Relaxed structures: Pm-3m TmMg(100) on Fm-3m LaP(100)

5 cells of TmMg(100) on 4 of LaP(100), with [02-1] along [011]; the film is strained by +2.4% and +2.4% in the plane and −2.7% along its normal. The learned potential PET-MAD placed the film on the substrate, for up to three pairs of terminations. DFT then relaxed up to 6 Å on each side of the interface, with the rest of the substrate held and the rest of the film rigid, and the same atoms of each slab alone.

The interface (32 La, 20 Mg, 32 P and 20 Tm atoms), relaxed in r2SCAN+rVV10:
104
Lattice="8.5556 0 0 0 8.5556 0 0 0 50.4" pbc="T T F"
P 4.277 0.009 6.81
P 8.554 0.009 6.81
P 4.277 4.287 6.81
P 8.554 4.287 6.81
La 2.141 2.151 6.861
La 6.419 2.151 6.861
La 2.141 6.429 6.861
La 6.419 6.429 6.861
La 0.003 0.008 9.804
La 4.281 0.008 9.804
P 2.133 2.144 9.772
P 6.411 2.144 9.772
La 0.003 4.286 9.804
La 4.281 4.286 9.804
P 2.133 6.421 9.772
P 6.411 6.421 9.772
P 0 0 12.784
P 4.278 0 12.784
La 2.139 2.139 12.784
La 6.417 2.139 12.784
P 0 4.278 12.784
P 4.278 4.278 12.784
La 2.139 6.417 12.784
La 6.417 6.417 12.784
La 0 0 15.809
La 4.278 0 15.809
P 2.139 2.139 15.809
P 6.417 2.139 15.809
La 0 4.278 15.809
La 4.278 4.278 15.809
P 2.139 6.417 15.809
P 6.417 6.417 15.809
P 0 0 18.834
P 4.278 0 18.834
La 2.139 2.139 18.834
La 6.417 2.139 18.834
P 0 4.278 18.834
P 4.278 4.278 18.834
La 2.139 6.417 18.834
La 6.417 6.417 18.834
La 0 0 21.859
La 4.278 0 21.859
P 2.139 2.139 21.859
P 6.417 2.139 21.859
La 0 4.278 21.859
La 4.278 4.278 21.859
P 2.139 6.417 21.859
P 6.417 6.417 21.859
La 6.417 6.415 24.733
La 2.139 2.136 24.811
La 6.417 2.136 24.881
P 4.29 4.305 24.916
P 8.526 4.288 24.916
La 2.139 6.414 24.881
P 4.307 8.541 24.916
P 8.543 8.524 24.916
La 0.114 0.013 27.78
La 4.26 0.107 27.779
P 2.139 2.134 27.766
La 0.019 4.159 27.78
La 4.165 4.254 27.779
P 6.417 2.133 28.164
P 2.139 6.411 28.164
P 6.417 6.409 29.319
Tm 2.141 2.131 30.449
Tm 6.984 0.495 30.504
Tm 5.848 3.765 30.505
Tm 0.505 5.839 30.505
Tm 3.775 6.977 30.504
Mg 4.551 1.225 32.286
Mg 8.284 3.034 32.285
Mg 3.045 4.542 32.285
Mg 6.418 6.407 32.324
Mg 1.235 8.274 32.285
Tm 7.23 0.456 34.048
Tm 5.606 3.802 34.048
Tm 0.467 5.595 34.048
Tm 3.813 7.219 34.048
Tm 2.14 2.13 34.182
Mg 4.707 1.274 35.85
Mg 8.129 2.985 35.85
Mg 2.995 4.696 35.85
Mg 6.418 6.407 35.85
Mg 1.284 8.118 35.85
Tm 7.273 0.418 37.667
Tm 2.14 2.129 37.667
Tm 5.562 3.84 37.667
Tm 0.429 5.551 37.667
Tm 3.851 7.263 37.667
Mg 4.709 1.273 39.517
Mg 8.131 2.985 39.517
Mg 2.998 4.696 39.517
Mg 6.42 6.407 39.517
Mg 1.287 8.118 39.517
Tm 7.274 0.416 41.414
Tm 2.14 2.127 41.414
Tm 5.563 3.838 41.414
Tm 0.429 5.549 41.414
Tm 3.852 7.261 41.414
Mg 4.71 1.271 43.342
Mg 8.132 2.982 43.342
Mg 2.999 4.693 43.342
Mg 6.421 6.404 43.342
Mg 1.288 8.115 43.342

The strained slab of Pm-3m TmMg(100) alone (20 Mg and 20 Tm atoms), relaxed in r2SCAN+rVV10:
40
Lattice="8.5556 0 0 0 8.5556 0 0 0 26.88" pbc="T T F"
Tm 7.271 0.414 7.19
Tm 2.138 2.125 7.19
Tm 5.56 3.836 7.19
Tm 0.427 5.547 7.19
Tm 3.849 7.258 7.19
Mg 4.705 1.269 8.904
Mg 8.127 2.98 8.904
Mg 2.993 4.691 8.904
Mg 6.416 6.403 8.904
Mg 1.282 8.114 8.904
Tm 7.271 0.414 10.693
Tm 2.138 2.125 10.693
Tm 5.56 3.836 10.693
Tm 0.427 5.547 10.693
Tm 3.849 7.258 10.693
Mg 4.704 1.269 12.485
Mg 8.127 2.981 12.485
Mg 2.993 4.692 12.485
Mg 6.415 6.403 12.485
Mg 1.282 8.114 12.485
Tm 7.271 0.414 14.301
Tm 2.138 2.125 14.301
Tm 5.56 3.836 14.301
Tm 0.426 5.547 14.301
Tm 3.849 7.258 14.301
Mg 4.707 1.269 16.152
Mg 8.129 2.98 16.152
Mg 2.996 4.691 16.152
Mg 6.418 6.402 16.152
Mg 1.284 8.114 16.152
Tm 7.272 0.412 18.049
Tm 2.138 2.123 18.049
Tm 5.561 3.834 18.049
Tm 0.427 5.545 18.049
Tm 3.849 7.256 18.049
Mg 4.708 1.266 19.977
Mg 8.13 2.978 19.977
Mg 2.997 4.689 19.977
Mg 6.419 6.4 19.977
Mg 1.285 8.111 19.977

The interface (32 La, 20 Mg, 32 P and 20 Tm atoms), relaxed in r2SCAN+rVV10:
104
Lattice="8.5556 0 0 0 8.5556 0 0 0 50.4" pbc="T T F"
P 4.277 0.009 6.931
P 8.554 0.009 6.931
P 4.277 4.287 6.931
P 8.554 4.287 6.931
La 2.141 2.151 6.982
La 6.419 2.151 6.982
La 2.141 6.429 6.982
La 6.419 6.429 6.982
La 0.003 0.008 9.925
La 4.281 0.008 9.925
P 2.133 2.144 9.893
P 6.411 2.144 9.893
La 0.003 4.286 9.925
La 4.281 4.286 9.925
P 2.133 6.421 9.893
P 6.411 6.421 9.893
P 0 0 12.905
P 4.278 0 12.905
La 2.139 2.139 12.905
La 6.417 2.139 12.905
P 0 4.278 12.905
P 4.278 4.278 12.905
La 2.139 6.417 12.905
La 6.417 6.417 12.905
La 0 0 15.93
La 4.278 0 15.93
P 2.139 2.139 15.93
P 6.417 2.139 15.93
La 0 4.278 15.93
La 4.278 4.278 15.93
P 2.139 6.417 15.93
P 6.417 6.417 15.93
P 0 0 18.955
P 4.278 0 18.955
La 2.139 2.139 18.955
La 6.417 2.139 18.955
P 0 4.278 18.955
P 4.278 4.278 18.955
La 2.139 6.417 18.955
La 6.417 6.417 18.955
La 0 0 21.98
La 4.278 0 21.98
P 2.139 2.139 21.98
P 6.417 2.139 21.98
La 0 4.278 21.98
La 4.278 4.278 21.98
P 2.139 6.417 21.98
P 6.417 6.417 21.98
La 6.414 2.142 24.937
La 6.418 6.408 24.941
P 0.028 0.002 25.033
La 2.147 2.141 24.979
P 0.016 4.28 25.021
P 4.261 4.274 25.023
La 2.133 6.409 24.966
P 4.252 8.542 25.03
La 8.536 0.086 27.913
P 6.434 2.123 27.895
La 4.312 4.23 27.932
La 8.507 4.312 27.924
P 6.399 6.419 27.907
La 4.312 8.463 27.908
P 2.191 2.17 28.357
P 2.085 6.369 28.479
Mg 6.812 2.516 30.379
Mg 5.96 5.999 30.387
Mg 2.086 4.241 30.537
Mg 3.661 1.429 30.635
Mg 0.443 7.096 30.676
Tm 3.177 6.882 32.219
Tm 0.986 1.63 32.301
Tm 6.35 8.543 32.395
Tm 4.718 3.585 32.552
Tm 7.999 4.883 32.558
Mg 3.728 0.878 34.121
Mg 0.426 7.597 34.112
Mg 2.085 4.259 34.153
Mg 7.177 2.465 34.285
Mg 5.518 6.032 34.262
Tm 1.22 1.679 35.947
Tm 4.642 3.39 35.947
Tm 8.064 5.101 35.947
Tm 2.931 6.812 35.947
Tm 6.353 8.523 35.947
Mg 3.786 0.823 37.764
Mg 7.208 2.534 37.764
Mg 2.075 4.245 37.764
Mg 5.497 5.957 37.764
Mg 0.364 7.668 37.764
Tm 1.216 1.678 39.659
Tm 4.638 3.389 39.659
Tm 8.061 5.1 39.659
Tm 2.927 6.812 39.659
Tm 6.35 8.523 39.659
Mg 3.789 0.825 41.532
Mg 7.211 2.537 41.532
Mg 2.077 4.248 41.532
Mg 5.5 5.959 41.532
Mg 0.366 7.67 41.532
Tm 1.221 1.677 43.344
Tm 4.643 3.388 43.344
Tm 8.065 5.099 43.344
Tm 2.932 6.81 43.344
Tm 6.354 8.521 43.344

The strained slab of Pm-3m TmMg(100) alone (20 Mg and 20 Tm atoms), relaxed in r2SCAN+rVV10:
40
Lattice="8.5556 0 0 0 8.5556 0 0 0 26.88" pbc="T T F"
Mg 3.788 0.819 7.128
Mg 7.21 2.53 7.128
Mg 2.077 4.241 7.128
Mg 5.499 5.952 7.128
Mg 0.366 7.664 7.128
Tm 1.222 1.674 9.046
Tm 4.644 3.385 9.046
Tm 8.067 5.097 9.046
Tm 2.933 6.808 9.046
Tm 6.356 8.519 9.046
Mg 3.788 0.818 10.824
Mg 7.21 2.529 10.824
Mg 2.077 4.24 10.824
Mg 5.499 5.951 10.824
Mg 0.366 7.662 10.824
Tm 1.222 1.674 12.58
Tm 4.645 3.385 12.58
Tm 8.067 5.096 12.58
Tm 2.933 6.807 12.58
Tm 6.356 8.518 12.58
Mg 3.789 0.818 14.397
Mg 7.211 2.529 14.397
Mg 2.078 4.24 14.397
Mg 5.5 5.951 14.397
Mg 0.367 7.662 14.397
Tm 1.219 1.673 16.291
Tm 4.641 3.384 16.291
Tm 8.063 5.095 16.291
Tm 2.93 6.806 16.291
Tm 6.352 8.518 16.291
Mg 3.791 0.82 18.165
Mg 7.214 2.531 18.165
Mg 2.08 4.242 18.165
Mg 5.503 5.954 18.165
Mg 0.369 7.665 18.165
Tm 1.224 1.672 19.976
Tm 4.646 3.383 19.976
Tm 8.068 5.094 19.976
Tm 2.935 6.805 19.976
Tm 6.357 8.516 19.976
